Relaxed crystal structures

Cu3Al (Pmmn), relaxed in r2SCAN:
{"group": "Pmmn", "origin": 2, "cell": {"a": 4.194, "b": 5.124, "c": 4.496}, "sites": [["Cu", "2a", 0.25, 0.25, 0.1661], ["Cu", "4e", 0.25, 0.0009, 0.6628], ["Al", "2b", 0.25, 0.75, 0.1636]]}

RhCu3 (I4/mmm), relaxed in r2SCAN:
{"group": "I4/mmm", "cell": {"a": 3.688, "c": 7.168}, "sites": [["Rh", "2a", 0, 0, 0], ["Cu", "2b", 0, 0, 0.5], ["Cu", "4d", 0, 0.5, 0.25]]}

ScCu3 (I4/mmm), relaxed in r2SCAN:
{"group": "I4/mmm", "cell": {"a": 3.877, "c": 7.402}, "sites": [["Sc", "2a", 0, 0, 0], ["Cu", "2b", 0, 0, 0.5], ["Cu", "4d", 0, 0.5, 0.25]]}

ScCu3 (Pm-3m), relaxed in r2SCAN:
{"group": "Pm-3m", "cell": {"a": 3.855}, "sites": [["Sc", "1a", 0, 0, 0], ["Cu", "3c", 0, 0.5, 0.5]]}
